Relaxed crystal structures

Zn2TaN3 (P63mc), relaxed in r2SCAN:
{"group": "P6_3mc", "cell": {"a": 9.937, "c": 5.273}, "sites": [["Zn", "6c", 0.1084, 0.8916, 0], ["Zn", "6c", 0.4419, 0.5581, -0.014], ["Ta", "6c", 0.2203, 0.7797, 0.4975], ["N", "6c", 0.1153, 0.8847, 0.384], ["N", "6c", 0.2209, 0.7791, 0.8593], ["N", "6c", 0.4423, 0.5577, 0.3822]]}
